Relaxed structures from a DFT study of these cases:
- an O vacancy with added H near the interface of SiO2 on Si(001) (model 2)
- an O vacancy near the interface of SiO2 on Si(001) (model 2)

They can include metastable forms and reference structures, such as a clean host or a free molecule. Learned potentials proposed many of the starting structures, and made any amorphous part.

A periodic cell (H7O83Si167, net moment 1 μB), relaxed in r2SCAN:
257
Lattice="12.1738 0 0 0 12.1738 0 0.0833 -0.0539 29.9199" pbc="T T T"
H 12.118 8.186 0.057
Si 9.063 6.956 0.208
Si 7.024 10.754 0.544
Si 4.101 5.253 0.667
O 7.846 7.941 0.663
Si 0.93 0.415 0.816
O 8.597 5.582 0.927
H 3.519 1.238 1.119
Si 10.053 3.016 1.091
O 3.854 6.804 1.058
Si 11.158 7.763 1.092
O 2.038 11.429 1.144
Si 4.905 1.765 1.22
Si 0.016 4.104 1.221
Si 10.904 11.651 1.26
Si 7.31 8.848 1.941
O 2.978 9.107 1.886
Si 6.14 0.06 2.215
Si 8.726 4.598 2.232
Si 1.125 2.342 2.298
Si 4.729 3.765 2.37
Si 3.532 7.656 2.414
Si 9.911 1.157 2.481
Si 12.046 6.075 2.464
Si 10.986 9.662 2.466
Si 2.505 10.571 2.456
Si 6.729 4.282 3.535
Si 5.579 8.008 3.507
Si 7.92 0.671 3.638
Si 9.023 9.197 3.622
Si 4.344 11.504 3.617
Si 2.948 3.013 3.68
Si 1.787 6.684 3.705
Si 10.263 5.468 3.821
Si 0.628 10.231 3.829
Si 11.636 1.822 3.874
Si 6.119 6.134 4.899
Si 3.667 1.173 4.977
Si 7.297 2.487 4.993
Si 9.628 7.359 5.047
Si 4.929 9.722 5.018
Si 8.481 11.003 5.02
Si 2.381 4.847 5.052
Si 0.037 12.116 5.128
Si 10.96 3.665 5.159
Si 1.212 8.438 5.17
Si 4.279 5.489 6.311
Si 1.881 0.575 6.418
Si 5.475 1.84 6.353
Si 9.099 3.046 6.429
Si 7.845 6.714 6.407
Si 11.49 7.898 6.435
Si 3.093 9.103 6.405
Si 6.692 10.37 6.408
Si 10.324 11.551 6.405
Si 0.605 4.282 6.487
Si 6.082 0.022 7.743
Si 4.869 3.67 7.721
Si 3.667 7.28 7.749
Si 9.729 1.206 7.763
Si 1.238 2.411 7.774
Si 8.486 4.885 7.771
Si 12.13 6.099 7.821
Si 7.266 8.541 7.772
Si 10.925 9.739 7.783
Si 2.468 10.931 7.772
Si 7.911 0.598 9.112
Si 11.572 1.794 9.123
Si 3.053 3.052 9.12
Si 6.673 4.262 9.133
Si 1.82 6.726 9.126
Si 5.451 7.926 9.136
Si 9.096 9.131 9.127
Si 0.608 10.345 9.116
Si 4.272 11.585 9.121
Si 10.306 5.472 9.16
Si 3.654 1.218 10.496
Si 7.283 2.402 10.47
Si 10.935 3.614 10.474
Si 2.427 4.887 10.465
Si 6.079 6.11 10.489
Si 9.71 7.328 10.494
Si 1.208 8.547 10.509
Si 4.844 9.767 10.487
Si 8.515 10.96 10.491
Si 12.186 12.149 10.511
Si 9.109 2.975 11.825
Si 0.591 4.267 11.803
Si 4.251 5.495 11.833
Si 6.67 10.386 11.825
Si 1.844 0.586 11.881
Si 5.477 1.803 11.865
Si 7.897 6.738 11.858
Si 11.527 7.951 11.857
Si 3.023 9.196 11.874
Si 10.355 11.52 11.869
Si 8.495 4.838 13.112
Si 12.103 6.089 13.145
Si 9.715 1.149 13.217
Si 1.242 2.461 13.155
Si 4.898 3.663 13.178
Si 3.645 7.344 13.163
Si 7.309 8.618 13.197
Si 10.964 9.737 13.32
Si 6.022 12.136 13.258
Si 2.416 10.961 13.351
Si 1.757 6.755 14.425
Si 11.591 1.83 14.472
Si 3.084 3.049 14.512
Si 6.729 4.277 14.536
Si 10.264 5.449 14.494
Si 5.487 7.971 14.507
Si 7.863 0.527 14.585
Si 9.084 9.21 14.665
Si 4.258 11.517 14.75
Si 0.582 10.37 14.767
Si 2.526 4.981 15.705
Si 7.406 2.444 15.841
Si 10.979 3.631 15.826
Si 6.315 6.216 15.815
Si 9.326 7.173 15.819
Si 12.153 0.162 16.017
Si 3.667 1.289 15.979
Si 1.122 8.392 16.016
Si 4.834 9.578 16.114
Si 8.47 11.002 16.151
O 7.828 6.691 16.431
Si 0.703 4.303 16.983
Si 4.197 6.038 17.041
H 11.999 5.907 17.119
Si 11.377 7.337 17.056
Si 10.097 0.28 17.234
Si 5.584 1.992 17.199
Si 9.348 2.596 17.189
Si 3.193 8.232 17.314
Si 1.83 0.794 17.379
Si 6.724 9.974 17.534
O 5.384 3.376 18.037
H 2.214 11.735 18.125
O 6.021 0.88 18.296
Si 1.539 2.854 18.545
O 9.112 3.338 18.657
Si 4.292 4.382 18.687
O 11.265 7.609 18.666
O 3.009 8.537 18.923
O 10.305 10.031 18.902
O 2.97 3.498 19.015
Si 6.004 11.614 19.017
Si 10.587 11.574 19.325
Si 7.222 8.431 19.375
O 6.281 7.088 19.469
O 8.796 8 19.537
Si 10.314 8.559 19.551
O 4.516 11.372 19.619
O 12.127 11.756 19.841
O 0.587 2.832 19.856
O 4.878 4.919 20.095
Si 8.942 3.129 20.257
O 7.038 11.643 20.268
O 7.992 1.858 20.53
Si 2.971 8.326 20.532
Si 5.408 6.343 20.638
H 6.861 9.207 20.582
O 9.643 11.958 20.591
O 2.358 0.037 20.855
O 10.375 2.8 20.917
Si 8.174 0.328 21.017
O 8.286 4.413 21
O 4.116 7.265 21
O 1.481 7.892 20.988
O 11.027 8.686 20.986
Si 3.679 11.271 20.994
Si 11.946 2.701 21.233
O 3.272 9.735 21.247
Si 0.779 12.097 21.203
Si 12.224 7.898 21.747
O 11.721 6.365 21.805
O 0.186 1.272 21.866
O 6.357 5.97 21.907
O 4.601 11.722 22.235
O 0.123 3.839 22.304
Si 7.362 4.75 22.302
O 0.65 10.912 22.268
H 8.032 0.201 22.469
O 6.581 3.392 22.742
Si 12.015 5.278 22.952
O 0.12 8.599 23.217
O 8.252 5.196 23.587
Si 12.224 10.185 23.565
O 1.16 5.781 23.717
Si 4.61 0.008 23.778
O 4.959 1.577 23.778
O 10.715 10.738 23.786
O 10.819 5.299 24.022
Si 6.12 2.635 24.099
O 3.146 11.901 24.409
Si 9.434 4.777 24.619
O 5.716 11.405 24.647
O 9.569 3.163 24.732
O 7.345 1.841 24.82
O 8.212 10.636 24.774
O 0.964 10.496 24.871
O 3.246 5.2 25.009
O 5.607 6.358 24.953
O 6.323 8.882 24.956
Si 9.734 11.088 25.025
O 5.517 3.748 25.092
O 9.678 0.529 25.235
Si 1.663 5.397 25.189
Si 8.845 1.906 25.441
Si 6.734 10.391 25.358
Si 4.753 5.095 25.499
Si 2.389 10.974 25.489
O 0.978 3.975 25.608
Si 6.048 7.602 25.884
O 3.311 9.703 25.88
O 9.204 5.448 26.078
O 1.298 6.617 26.197
O 10.313 10.17 26.222
O 2.917 2.458 26.56
O 7.382 7.242 26.722
O 0.454 1.554 26.815
Si 1.379 2.909 26.768
O 4.859 7.908 26.935
O 2.155 11.756 26.882
O 8.768 2.228 27.02
O 6.683 10.535 26.99
O 4.735 5.164 27.116
H 3.624 2.648 27.186
Si 8.28 6.021 27.277
Si 3.732 8.998 27.287
O 12.022 8.499 27.492
Si 1.098 7.429 27.587
Si 11.132 9.87 27.571
Si 0.905 0.23 27.669
O 7.308 4.812 27.77
O 12.01 11.207 27.849
O 2.428 8.297 27.935
O 5.43 2.92 28.083
O 1.137 3.691 28.147
Si 5.771 4.512 28.156
O 5.506 0.296 28.264
O 4.417 10.059 28.315
Si 5.834 10.869 28.36
O 9.282 0.153 28.494
Si 8.874 1.721 28.535
O 9.154 6.595 28.521
O 0.917 6.279 28.731
O 10.006 9.786 28.76
Si 5.862 1.676 29.044
O 1.272 0.744 29.165
O 7.455 1.821 29.299
Si 1.306 4.788 29.299
O 9.874 2.652 29.399
O 5.487 5.132 29.613
Si 9.391 11.094 29.582
O 2.878 4.721 29.75

A periodic cell (H7O83Si167, net moment 1 μB), relaxed in r2SCAN:
257
Lattice="12.1738 0 0 0 12.1738 0 0.0833 -0.0539 29.9199" pbc="T T T"
H 12.111 8.198 0.056
Si 9.056 6.966 0.204
Si 7.013 10.761 0.542
Si 4.094 5.264 0.666
O 7.839 7.949 0.663
Si 0.923 0.422 0.809
O 8.591 5.589 0.921
H 3.509 1.25 1.121
Si 10.043 3.025 1.086
O 3.849 6.815 1.057
Si 11.15 7.773 1.09
O 2.031 11.438 1.143
Si 4.896 1.775 1.22
Si 0.006 4.114 1.22
Si 10.896 11.659 1.255
Si 7.301 8.858 1.94
O 2.971 9.118 1.886
Si 6.131 0.07 2.214
Si 8.718 4.61 2.229
Si 1.117 2.351 2.293
Si 4.722 3.776 2.369
Si 3.525 7.668 2.414
Si 9.903 1.167 2.476
Si 12.038 6.086 2.463
Si 10.978 9.673 2.465
Si 2.497 10.582 2.457
Si 6.722 4.296 3.535
Si 5.571 8.021 3.507
Si 7.912 0.683 3.635
Si 9.015 9.211 3.622
Si 4.336 11.517 3.617
Si 2.939 3.026 3.677
Si 1.779 6.697 3.704
Si 10.254 5.482 3.819
Si 0.618 10.244 3.829
Si 11.627 1.833 3.87
Si 6.113 6.15 4.9
Si 3.658 1.187 4.976
Si 7.29 2.501 4.991
Si 2.374 4.86 5.05
Si 9.621 7.373 5.046
Si 4.921 9.735 5.018
Si 8.472 11.017 5.02
Si 0.026 12.13 5.128
Si 10.953 3.678 5.155
Si 1.204 8.452 5.169
Si 4.272 5.503 6.309
Si 1.871 0.591 6.416
Si 5.467 1.856 6.352
Si 9.092 3.061 6.426
Si 7.839 6.732 6.41
Si 11.482 7.914 6.435
Si 3.083 9.119 6.405
Si 6.683 10.386 6.409
Si 10.314 11.568 6.407
Si 0.597 4.297 6.484
Si 6.072 0.039 7.743
Si 4.862 3.686 7.72
Si 3.66 7.296 7.746
Si 9.718 1.224 7.766
Si 1.229 2.427 7.771
Si 8.481 4.9 7.769
Si 12.123 6.115 7.819
Si 7.262 8.561 7.776
Si 10.918 9.757 7.783
Si 2.458 10.949 7.771
Si 7.898 0.617 9.115
Si 11.564 1.814 9.122
Si 3.043 3.07 9.119
Si 6.667 4.278 9.131
Si 1.812 6.744 9.123
Si 5.443 7.943 9.133
Si 9.092 9.156 9.135
Si 0.599 10.365 9.117
Si 4.26 11.607 9.121
Si 10.3 5.49 9.158
Si 12.18 -0.002 10.513
Si 3.641 1.24 10.499
Si 7.267 2.42 10.475
Si 10.927 3.633 10.475
Si 2.417 4.906 10.464
Si 6.074 6.126 10.483
Si 9.704 7.346 10.493
Si 1.2 8.565 10.507
Si 4.836 9.787 10.48
Si 8.515 10.989 10.501
Si 9.099 2.99 11.821
Si 0.581 4.291 11.806
Si 4.246 5.512 11.827
Si 6.662 10.406 11.817
Si 1.833 0.61 11.888
Si 5.456 1.829 11.875
Si 7.888 6.756 11.854
Si 11.52 7.969 11.856
Si 3.016 9.217 11.867
Si 10.357 11.559 11.887
Si 8.482 4.85 13.099
Si 3.643 7.363 13.148
Si 9.724 1.196 13.244
Si 1.231 2.489 13.166
Si 4.873 3.691 13.196
Si 12.093 6.11 13.152
Si 7.301 8.639 13.188
Si 6.017 -0.019 13.252
Si 10.961 9.758 13.318
Si 2.41 10.979 13.346
Si 1.763 6.777 14.412
Si 11.595 1.905 14.524
Si 3.058 3.081 14.54
Si 6.721 4.294 14.536
Si 10.236 5.474 14.488
Si 5.48 7.988 14.496
Si 7.859 0.546 14.579
Si 9.075 9.235 14.654
Si 4.255 11.531 14.741
Si 0.58 10.382 14.765
Si 2.505 5.028 15.736
Si 7.4 2.457 15.836
Si 6.306 6.235 15.807
Si 9.305 7.194 15.8
Si 10.965 3.727 15.898
Si 12.147 0.177 16.009
Si 3.669 1.3 15.974
Si 1.124 8.39 16.011
Si 4.829 9.593 16.107
Si 8.463 11.018 16.141
O 7.811 6.72 16.429
Si 4.203 6.06 17.044
Si 11.393 7.255 16.959
Si 0.672 4.475 17.108
Si 10.093 0.287 17.225
Si 5.586 2.001 17.2
Si 9.334 2.607 17.197
Si 3.191 8.248 17.314
Si 1.832 0.793 17.361
Si 6.721 9.986 17.524
O 5.399 3.393 18.029
H 2.219 11.764 18.143
H 0.45 5.459 18.217
O 6.013 0.891 18.306
Si 1.553 2.853 18.519
O 11.295 7.492 18.585
O 9.064 3.318 18.671
Si 4.304 4.394 18.68
O 10.418 9.974 18.802
O 3.008 8.553 18.923
O 2.985 3.501 18.994
Si 5.993 11.618 19.014
Si 7.264 8.424 19.338
Si 10.609 11.518 19.278
O 8.839 7.98 19.429
Si 10.371 8.497 19.448
O 6.309 7.093 19.459
O 4.503 11.366 19.611
O 12.134 11.753 19.816
O 0.626 2.825 19.852
O 4.89 4.93 20.089
Si 8.946 3.102 20.273
O 7.011 11.636 20.275
Si 2.983 8.326 20.53
O 9.631 11.84 20.538
O 8.042 1.807 20.578
Si 5.431 6.353 20.627
H 6.965 9.195 20.565
O 2.354 0.033 20.852
O 10.404 2.809 20.888
O 11.057 8.633 20.896
Si 8.196 0.259 21.014
O 8.284 4.38 21.018
O 4.145 7.281 20.987
O 1.504 7.863 20.991
Si 3.675 11.27 20.992
Si 11.969 2.697 21.22
Si 0.772 12.086 21.186
O 3.267 9.735 21.254
Si 12.229 7.87 21.715
O 11.728 6.337 21.786
O 0.18 1.26 21.851
O 6.373 5.974 21.898
O 0.628 10.898 22.245
O 4.6 11.728 22.228
O 0.143 3.821 22.308
Si 7.355 4.74 22.308
H 8.085 0.102 22.465
O 6.552 3.394 22.743
Si 12.017 5.262 22.946
O 0.083 8.586 23.178
Si 12.205 10.169 23.541
O 8.239 5.183 23.598
O 1.151 5.781 23.72
Si 4.598 0.006 23.774
O 4.94 1.576 23.787
O 10.702 10.731 23.778
O 10.811 5.285 24.005
Si 6.104 2.633 24.103
O 3.131 11.887 24.394
Si 9.431 4.769 24.62
O 5.705 11.405 24.645
O 9.566 3.156 24.735
O 7.337 1.84 24.81
O 0.956 10.467 24.844
O 8.2 10.632 24.772
O 5.593 6.358 24.949
O 3.235 5.195 25.015
O 6.309 8.883 24.953
Si 9.723 11.082 25.019
O 5.508 3.745 25.101
O 9.667 0.523 25.233
Si 1.653 5.399 25.192
Si 8.834 1.901 25.438
Si 6.723 10.391 25.356
Si 4.744 5.095 25.501
Si 2.372 10.959 25.471
O 0.966 3.979 25.614
Si 6.039 7.601 25.88
O 3.3 9.695 25.874
O 9.207 5.446 26.078
O 1.289 6.622 26.196
O 10.304 10.165 26.216
O 2.903 2.448 26.569
O 7.378 7.24 26.709
O 0.44 1.557 26.814
Si 1.368 2.91 26.772
O 4.856 7.911 26.937
O 2.128 11.746 26.859
O 8.749 2.225 27.017
O 6.672 10.538 26.988
O 4.729 5.17 27.118
H 3.616 2.663 27.18
Si 8.277 6.023 27.272
Si 3.724 8.999 27.283
O 12.014 8.503 27.493
Si 1.089 7.433 27.587
Si 11.119 9.872 27.569
Si 0.892 0.229 27.66
O 7.303 4.817 27.768
O 11.992 11.211 27.847
O 2.421 8.299 27.934
O 5.423 2.927 28.083
O 1.132 3.692 28.151
Si 5.766 4.519 28.157
O 5.495 0.302 28.261
O 4.405 10.066 28.309
Si 5.823 10.875 28.357
O 9.273 0.157 28.494
Si 8.862 1.725 28.534
O 9.146 6.604 28.516
O 0.906 6.283 28.73
O 9.992 9.79 28.758
Si 5.851 1.681 29.043
O 1.27 0.74 29.155
O 7.445 1.824 29.301
Si 1.298 4.794 29.3
O 9.862 2.66 29.394
O 5.481 5.141 29.612
Si 9.381 11.098 29.581
O 2.871 4.733 29.75

A periodic cell (H7O83Si167, charge -1), relaxed in r2SCAN:
257
Lattice="12.1738 0 0 0 12.1738 0 0.0833 -0.0539 29.9199" pbc="T T T"
H 12.107 8.181 0.055
Si 9.056 6.948 0.205
Si 7.015 10.744 0.542
Si 4.09 5.245 0.667
O 7.839 7.932 0.66
Si 0.922 0.406 0.811
O 8.592 5.572 0.922
H 3.511 1.229 1.116
Si 10.044 3.008 1.089
O 3.842 6.795 1.056
Si 11.15 7.756 1.092
O 2.03 11.42 1.14
Si 4.897 1.756 1.221
Si 0.007 4.096 1.222
Si 10.896 11.642 1.257
Si 7.302 8.838 1.941
O 2.969 9.099 1.883
Si 6.132 0.05 2.215
Si 8.719 4.592 2.231
Si 1.118 2.333 2.296
Si 4.722 3.757 2.37
Si 3.523 7.649 2.415
Si 9.905 1.149 2.479
Si 12.04 6.069 2.465
Si 10.978 9.655 2.466
Si 2.497 10.564 2.456
Si 6.723 4.275 3.534
Si 5.571 8 3.506
Si 7.914 0.663 3.637
Si 9.015 9.19 3.623
Si 4.335 11.497 3.618
Si 2.94 3.006 3.681
Si 1.779 6.679 3.707
Si 10.256 5.461 3.821
Si 0.62 10.225 3.83
Si 11.63 1.813 3.874
Si 6.112 6.128 4.898
Si 3.661 1.166 4.979
Si 7.292 2.481 4.992
Si 9.622 7.352 5.048
Si 4.922 9.715 5.019
Si 8.475 10.996 5.022
Si 2.374 4.841 5.054
Si 0.03 12.11 5.133
Si 10.955 3.658 5.159
Si 1.205 8.434 5.173
Si 4.273 5.483 6.313
Si 1.876 0.568 6.422
Si 5.471 1.835 6.354
Si 9.094 3.039 6.429
Si 7.838 6.707 6.408
Si 11.483 7.893 6.438
Si 3.086 9.098 6.408
Si 6.686 10.364 6.41
Si 10.316 11.546 6.411
Si 0.599 4.275 6.489
Si 6.078 0.018 7.745
Si 4.864 3.664 7.722
Si 9.72 1.202 7.771
Si 1.233 2.404 7.777
Si 8.483 4.878 7.77
Si 12.125 6.095 7.822
Si 3.664 7.277 7.751
Si 7.263 8.535 7.773
Si 10.918 9.734 7.789
Si 2.465 10.926 7.781
Si 7.901 0.592 9.121
Si 11.568 1.788 9.128
Si 3.049 3.046 9.124
Si 6.669 4.257 9.131
Si 1.816 6.723 9.127
Si 5.449 7.924 9.139
Si 9.089 9.125 9.134
Si 0.602 10.34 9.123
Si 4.272 11.585 9.128
Si 10.302 5.468 9.16
Si 3.642 1.213 10.507
Si 7.265 2.399 10.477
Si 10.93 3.611 10.474
Si 2.425 4.884 10.464
Si 6.086 6.107 10.486
Si 9.711 7.322 10.5
Si 1.207 8.542 10.515
Si 4.853 9.769 10.494
Si 8.512 10.954 10.5
Si 12.177 12.141 10.52
Si 9.099 2.965 11.817
Si 0.588 4.267 11.802
Si 4.256 5.499 11.824
Si 6.676 10.382 11.848
Si 1.832 0.581 11.894
Si 5.455 1.811 11.883
Si 7.9 6.729 11.866
Si 11.529 7.94 11.867
Si 3.027 9.203 11.869
Si 10.348 11.513 11.883
Si 8.5 4.823 13.109
Si 3.668 7.355 13.145
Si 9.711 1.154 13.218
Si 1.215 2.458 13.159
Si 4.873 3.682 13.197
Si 12.106 6.079 13.157
Si 7.337 8.61 13.219
Si 10.97 9.728 13.331
Si 6.011 12.141 13.271
Si 2.406 10.951 13.361
Si 1.79 6.766 14.398
Si 11.557 1.87 14.486
Si 3.039 3.083 14.521
Si 6.73 4.27 14.537
Si 10.273 5.386 14.497
Si 5.504 7.969 14.509
Si 7.859 0.53 14.588
Si 9.123 9.164 14.702
Si 0.585 10.341 14.79
Si 4.241 11.524 14.761
Si 2.507 5.02 15.735
Si 6.343 6.21 15.819
Si 7.401 2.443 15.861
Si 11.085 3.669 15.905
Si 9.395 7.106 15.858
Si 12.137 0.168 15.975
Si 3.637 1.319 15.961
Si 1.114 8.334 16.027
Si 4.831 9.578 16.112
Si 8.484 10.991 16.135
O 7.859 6.664 16.435
Si 4.226 6.058 17.024
Si 9.382 2.62 17.149
Si 11.496 7.016 17.081
Si 10.096 0.287 17.199
Si 5.553 2 17.192
Si 0.677 4.995 17.229
Si 1.717 1.06 17.297
Si 3.192 8.223 17.3
Si 6.732 9.974 17.513
O 5.339 3.367 18.049
H 1.479 5.942 18.217
H 2.09 0.023 18.294
O 5.966 0.869 18.283
Si 1.43 3.173 18.47
O 9.134 3.33 18.644
Si 4.275 4.418 18.676
O 11.328 7.47 18.662
O 10.433 9.966 18.781
O 3.025 8.552 18.913
O 2.922 3.592 19.024
Si 5.979 11.6 18.994
Si 10.61 11.515 19.248
Si 7.278 8.432 19.337
O 8.851 7.985 19.435
O 6.319 7.104 19.474
Si 10.386 8.501 19.451
O 4.495 11.323 19.599
O 0.529 2.929 19.809
O 12.123 11.745 19.821
O 4.903 4.934 20.081
Si 8.941 3.107 20.232
O 6.984 11.642 20.269
O 8.019 1.814 20.493
Si 2.976 8.314 20.512
O 9.613 11.84 20.498
Si 5.43 6.355 20.623
H 6.984 9.208 20.563
O 2.361 0.026 20.846
O 10.354 2.8 20.946
O 11.049 8.676 20.915
Si 8.184 0.278 20.965
O 8.257 4.381 20.975
O 4.139 7.276 20.989
O 1.495 7.858 20.98
Si 3.668 11.247 20.978
Si 11.939 2.736 21.199
Si 0.777 12.109 21.168
O 3.246 9.719 21.255
Si 12.224 7.894 21.706
O 0.21 1.305 21.805
O 11.701 6.368 21.806
O 6.364 5.97 21.905
O 4.594 11.701 22.222
O 0.117 3.844 22.308
Si 7.353 4.733 22.28
O 0.629 10.952 22.265
H 8.089 0.158 22.423
O 6.562 3.382 22.732
Si 12.004 5.283 22.948
O 0.107 8.611 23.172
Si 12.211 10.189 23.537
O 8.251 5.167 23.568
O 1.148 5.787 23.719
Si 4.599 -0.009 23.76
O 4.951 1.56 23.771
O 10.7 10.73 23.781
O 10.816 5.297 24.029
Si 6.108 2.622 24.086
O 3.136 11.889 24.399
Si 9.427 4.766 24.61
O 5.701 11.39 24.641
O 9.57 3.154 24.74
O 7.338 1.837 24.811
O 8.199 10.626 24.771
O 0.95 10.483 24.854
O 3.237 5.196 25.008
O 5.604 6.343 24.953
O 6.313 8.87 24.956
Si 9.722 11.078 25.018
O 5.501 3.731 25.086
O 9.665 0.518 25.238
Si 1.653 5.394 25.184
Si 8.835 1.898 25.437
Si 6.722 10.381 25.352
Si 4.745 5.082 25.493
Si 2.373 10.962 25.471
O 0.973 3.97 25.607
Si 6.037 7.591 25.883
O 3.294 9.692 25.873
O 9.183 5.442 26.067
O 1.291 6.609 26.2
O 10.299 10.16 26.217
O 2.906 2.446 26.572
O 7.366 7.235 26.731
O 0.443 1.549 26.813
Si 1.369 2.904 26.769
O 4.842 7.898 26.928
O 2.138 11.745 26.866
O 8.749 2.217 27.019
O 6.672 10.526 26.985
O 4.727 5.15 27.111
H 3.617 2.652 27.189
Si 8.269 6.012 27.274
Si 3.718 8.992 27.279
O 12.011 8.492 27.491
Si 1.087 7.423 27.588
Si 11.119 9.863 27.565
Si 0.895 0.221 27.661
O 7.299 4.803 27.77
O 11.996 11.201 27.842
O 2.416 8.294 27.935
O 5.42 2.911 28.084
O 1.122 3.687 28.146
Si 5.761 4.503 28.155
O 5.497 0.288 28.262
O 4.407 10.052 28.307
Si 5.826 10.86 28.356
O 9.272 0.145 28.494
Si 8.863 1.713 28.534
O 9.146 6.584 28.516
O 0.908 6.274 28.733
O 9.995 9.779 28.756
Si 5.851 1.666 29.045
O 1.267 0.73 29.158
O 7.445 1.813 29.3
Si 1.295 4.781 29.301
O 9.863 2.645 29.395
O 5.475 5.127 29.609
Si 9.382 11.086 29.582
O 2.869 4.714 29.745
